Relaxed structures: R-3m Ge4As2Te7(0001) on R-3m YOF(0001)

7 cells of Ge4As2Te7(0001) on 9 of YOF(0001), with [5-4-10] along [1-210]; the film is strained by +3.6% and +3.6% in the plane and −3.0% along its normal. The learned potential PET-MAD placed the film on the substrate, for up to three pairs of terminations. DFT then relaxed up to 6 Å on each side of the interface, with the rest of the substrate held and the rest of the film rigid, and the same atoms of each slab alone.

The interface (14 As, 54 F, 28 Ge, 54 O, 49 Te and 54 Y atoms), relaxed in r2SCAN+rVV10:
253
Lattice="11.3581 0 0 -5.6791 9.8364 0 0 0 53.76" pbc="T T F"
F 1.896 1.097 6.607
F 5.682 1.097 6.607
F 9.468 1.097 6.607
F 0.002 4.375 6.607
F 3.789 4.375 6.607
F 7.575 4.375 6.607
F -1.891 7.654 6.607
F 1.896 7.654 6.607
F 5.682 7.654 6.607
Y 0 2.186 7.67
Y 3.786 2.186 7.67
Y 7.572 2.186 7.67
Y -1.893 5.464 7.67
Y 1.893 5.464 7.67
Y 5.679 5.464 7.67
Y -3.786 8.743 7.67
Y 0 8.743 7.67
Y 3.786 8.743 7.67
O 0.002 0 8.241
O 3.788 0 8.241
O 7.574 0 8.241
O -1.892 3.279 8.241
O 1.894 3.279 8.241
O 5.681 3.279 8.241
O -3.784 6.558 8.241
O 0.001 6.558 8.241
O 3.788 6.558 8.241
O 0 2.186 9.926
O 3.787 2.186 9.926
O 7.573 2.186 9.926
O -1.893 5.465 9.926
O 1.894 5.465 9.926
O 5.68 5.465 9.926
O -3.785 8.744 9.926
O 0.001 8.744 9.926
O 3.787 8.744 9.926
Y -0.001 0.001 10.488
Y 3.785 0.001 10.488
Y 7.571 0.001 10.488
Y -1.894 3.279 10.488
Y 1.892 3.279 10.488
Y 5.678 3.279 10.488
Y -3.787 6.558 10.488
Y -0.001 6.558 10.488
Y 3.785 6.558 10.488
F 1.893 1.093 11.548
F 5.679 1.093 11.548
F 9.465 1.093 11.548
F 0 4.372 11.548
F 3.786 4.372 11.548
F 7.572 4.372 11.548
F -1.893 7.651 11.548
F 1.893 7.651 11.548
F 5.679 7.651 11.548
F 0 0 12.904
F 3.786 0 12.904
F 7.572 0 12.904
F -1.893 3.279 12.904
F 1.893 3.279 12.904
F 5.679 3.279 12.904
F -3.786 6.558 12.904
F 0 6.558 12.904
F 3.786 6.558 12.904
Y 1.893 1.093 13.95
Y 5.679 1.093 13.95
Y 9.465 1.093 13.95
Y 0 4.372 13.95
Y 3.786 4.372 13.95
Y 7.572 4.372 13.95
Y -1.893 7.651 13.95
Y 1.893 7.651 13.95
Y 5.679 7.651 13.95
O 0 2.186 14.506
O 3.786 2.186 14.506
O 7.572 2.186 14.506
O -1.893 5.465 14.506
O 1.893 5.465 14.506
O 5.679 5.465 14.506
O -3.786 8.743 14.506
O 0 8.743 14.506
O 3.786 8.743 14.506
O 1.893 1.093 16.223
O 5.679 1.093 16.223
O 9.465 1.093 16.223
O 0 4.372 16.223
O 3.786 4.372 16.223
O 7.572 4.372 16.223
O -1.893 7.651 16.223
O 1.893 7.651 16.223
O 5.679 7.651 16.223
Y 0 2.186 16.779
Y 3.786 2.186 16.779
Y 7.572 2.186 16.779
Y -1.893 5.465 16.779
Y 1.893 5.465 16.779
Y 5.679 5.465 16.779
Y -3.786 8.743 16.779
Y 0 8.743 16.779
Y 3.786 8.743 16.779
F 0 0 17.825
F 3.786 0 17.825
F 7.572 0 17.825
F -1.893 3.279 17.825
F 1.893 3.279 17.825
F 5.679 3.279 17.825
F -3.786 6.558 17.825
F 0 6.558 17.825
F 3.786 6.558 17.825
F -0.002 2.185 19.187
F 3.786 2.188 19.19
F 7.57 2.182 19.189
F -1.892 5.465 19.188
F 1.892 5.466 19.188
F 5.678 5.463 19.19
F -3.784 8.744 19.188
F 0.003 8.744 19.188
F 3.784 8.74 19.188
Y 3.785 0.002 20.238
Y 1.889 3.283 20.238
Y 5.673 3.279 20.237
Y 9.467 3.272 20.233
Y -3.778 6.56 20.231
Y 0.002 6.557 20.242
Y 3.785 6.559 20.24
Y -5.679 9.835 20.233
Y 1.89 9.83 20.241
O 1.89 1.097 20.797
O 5.678 1.091 20.802
O 9.463 1.083 20.797
O -0.005 4.373 20.799
O 3.779 4.376 20.8
O 7.574 4.369 20.79
O 1.892 7.646 20.806
O 5.683 7.649 20.794
O -1.885 7.656 20.797
O 3.776 0.005 22.486
O 1.882 3.283 22.484
O 5.667 3.282 22.478
O 9.47 3.262 22.476
O -3.767 6.563 22.469
O -0.001 6.554 22.494
O 3.792 6.566 22.491
O -5.676 9.833 22.478
O 1.89 9.826 22.491
Y 1.886 1.096 23.048
Y 9.466 1.084 23.047
Y 7.577 4.37 23.025
Y 5.692 7.653 23.04
Y 5.673 1.093 23.052
Y -0.006 4.365 23.055
Y 3.779 4.377 23.053
Y 1.892 7.647 23.067
Y -1.89 7.653 23.054
F -0.008 2.159 24.115
F 3.755 2.22 24.086
F 7.541 2.179 24.055
F -1.893 5.419 24.09
F 1.901 5.478 24.106
F 5.735 5.481 24.054
F -3.777 8.734 24.113
F 3.805 8.747 24.12
F -0.024 8.754 24.104
Te 4.393 1.157 26.946
Te 4.756 5.314 26.949
Te 8.375 2.739 27.015
Te 0.889 4.107 27.004
Te -2.285 6.942 27.013
Te 1.775 8.199 26.962
Te -5.483 9.768 26.993
As 1.549 1.989 28.442
As 5.561 3.28 28.45
As -0.514 8.919 28.416
As 9.059 0.676 28.501
As -1.603 4.798 28.483
As 2.559 6.1 28.455
As 6.722 7.756 28.543
Te 6.693 0.764 30.274
Te -0.643 2.197 30.259
Te 3.41 3.559 30.29
Te 7.449 4.985 30.326
Te 4.208 7.779 30.298
Te -3.111 9.212 30.281
Te 0.128 6.386 30.384
Ge 0.108 0.07 31.956
Ge 4.164 1.476 31.956
Ge 8.221 2.881 31.956
Ge 0.919 4.286 31.956
Ge 4.975 5.691 31.956
Ge -2.326 7.096 31.956
Ge 1.73 8.502 31.956
Te 9.081 0.282 33.686
Te 1.779 1.688 33.686
Te 5.836 3.093 33.686
Te -1.466 4.498 33.686
Te 2.591 5.903 33.686
Te 6.647 7.308 33.686
Te -0.654 8.714 33.686
Ge 6.594 0.994 35.374
Ge -0.707 2.399 35.374
Ge 3.349 3.804 35.374
Ge 7.406 5.21 35.374
Ge 0.104 6.615 35.374
Ge 4.161 8.02 35.374
Ge -3.141 9.425 35.374
Te 4.214 1.211 37.067
Te 8.27 2.616 37.067
Te 0.969 4.021 37.067
Te 5.025 5.426 37.067
Te -2.277 6.832 37.067
Te 1.78 8.237 37.067
Te -5.522 9.642 37.067
Ge 9.017 0.531 38.815
Ge 1.715 1.937 38.815
Ge 5.772 3.342 38.815
Ge -1.53 4.747 38.815
Ge 2.527 6.152 38.815
Ge 6.583 7.557 38.815
Ge -0.719 8.963 38.815
Te 6.646 0.76 40.459
Te -0.655 2.165 40.459
Te 3.401 3.57 40.459
Te 7.458 4.976 40.459
Te 0.156 6.381 40.459
Te 4.213 7.786 40.459
Te -3.089 9.191 40.459
Ge 0.085 0.088 42.244
Ge 4.142 1.493 42.244
Ge 8.198 2.898 42.244
Ge 0.897 4.304 42.244
Ge 4.953 5.709 42.244
Ge -2.349 7.114 42.244
Ge 1.708 8.519 42.244
Te 9.071 0.345 43.839
Te 1.769 1.75 43.839
Te 5.826 3.155 43.839
Te -1.476 4.561 43.839
Te 2.581 5.966 43.839
Te 6.637 7.371 43.839
Te -0.665 8.776 43.839
As 6.528 1.144 45.692
As -0.774 2.55 45.692
As 3.283 3.955 45.692
As 7.339 5.36 45.692
As 0.038 6.765 45.692
As 4.094 8.17 45.692
As -3.208 9.576 45.692
Te 4.184 1.309 47.159
Te 8.24 2.714 47.159
Te 0.939 4.12 47.159
Te 4.995 5.525 47.159
Te -2.307 6.93 47.159
Te 1.75 8.335 47.159
Te -5.552 9.74 47.159

The strained slab of R-3m Ge4As2Te7(0001) alone (14 As, 28 Ge and 49 Te atoms), relaxed in r2SCAN+rVV10:
91
Lattice="11.3581 0 0 -5.6791 9.8364 0 0 0 33.6" pbc="T T F"
Te 4.196 1.255 6.715
Te 8.252 2.66 6.714
Te 0.95 4.066 6.715
Te 5.007 5.471 6.715
Te -2.295 6.876 6.715
Te 1.762 8.281 6.714
Te -5.54 9.687 6.715
As 9.036 0.585 8.186
As 1.735 1.99 8.186
As 5.791 3.396 8.186
As -1.51 4.801 8.186
As 2.546 6.206 8.186
As 6.602 7.611 8.186
As -0.699 9.016 8.186
Te 6.63 0.761 10.006
Te -0.672 2.166 10.006
Te 3.385 3.571 10.006
Te 7.441 4.976 10.006
Te 0.14 6.381 10.006
Te 4.196 7.787 10.006
Te -3.105 9.192 10.006
Ge 0.093 0.069 11.656
Ge 4.15 1.474 11.656
Ge 8.206 2.88 11.656
Ge 0.904 4.285 11.656
Ge 4.961 5.69 11.656
Ge -2.341 7.095 11.656
Ge 1.716 8.5 11.656
Te 9.067 0.281 13.386
Te 1.765 1.686 13.386
Te 5.821 3.091 13.386
Te -1.48 4.497 13.386
Te 2.576 5.902 13.386
Te 6.633 7.307 13.386
Te -0.669 8.712 13.386
Ge 6.58 0.993 15.074
Ge -0.722 2.398 15.074
Ge 3.335 3.803 15.074
Ge 7.391 5.208 15.074
Ge 0.089 6.614 15.074
Ge 4.146 8.019 15.074
Ge -3.156 9.424 15.074
Te 4.199 1.209 16.767
Te 8.256 2.615 16.767
Te 0.954 4.02 16.767
Te 5.011 5.425 16.767
Te -2.291 6.83 16.767
Te 1.765 8.235 16.767
Te -5.536 9.641 16.767
Ge 9.002 0.53 18.515
Ge 1.701 1.935 18.515
Ge 5.757 3.34 18.515
Ge -1.544 4.746 18.515
Ge 2.512 6.151 18.515
Ge 6.568 7.556 18.515
Ge -0.733 8.961 18.515
Te 6.632 0.759 20.158
Te -0.67 2.164 20.158
Te 3.387 3.569 20.158
Te 7.443 4.974 20.158
Te 0.142 6.38 20.158
Te 4.198 7.785 20.158
Te -3.103 9.19 20.158
Ge 0.071 0.087 21.944
Ge 4.127 1.492 21.944
Ge 8.184 2.897 21.944
Ge 0.882 4.302 21.944
Ge 4.939 5.707 21.944
Ge -2.363 7.113 21.944
Ge 1.693 8.518 21.944
Te 9.056 0.344 23.539
Te 1.755 1.749 23.539
Te 5.811 3.154 23.539
Te -1.49 4.559 23.539
Te 2.566 5.965 23.539
Te 6.623 7.37 23.539
Te -0.679 8.775 23.539
As 6.513 1.143 25.392
As -0.788 2.548 25.392
As 3.268 3.954 25.392
As 7.325 5.359 25.392
As 0.023 6.764 25.392
As 4.08 8.169 25.392
As -3.222 9.574 25.392
Te 4.169 1.308 26.859
Te 8.226 2.713 26.859
Te 0.924 4.118 26.859
Te 4.981 5.524 26.859
Te -2.321 6.929 26.859
Te 1.735 8.334 26.859
Te -5.566 9.739 26.859
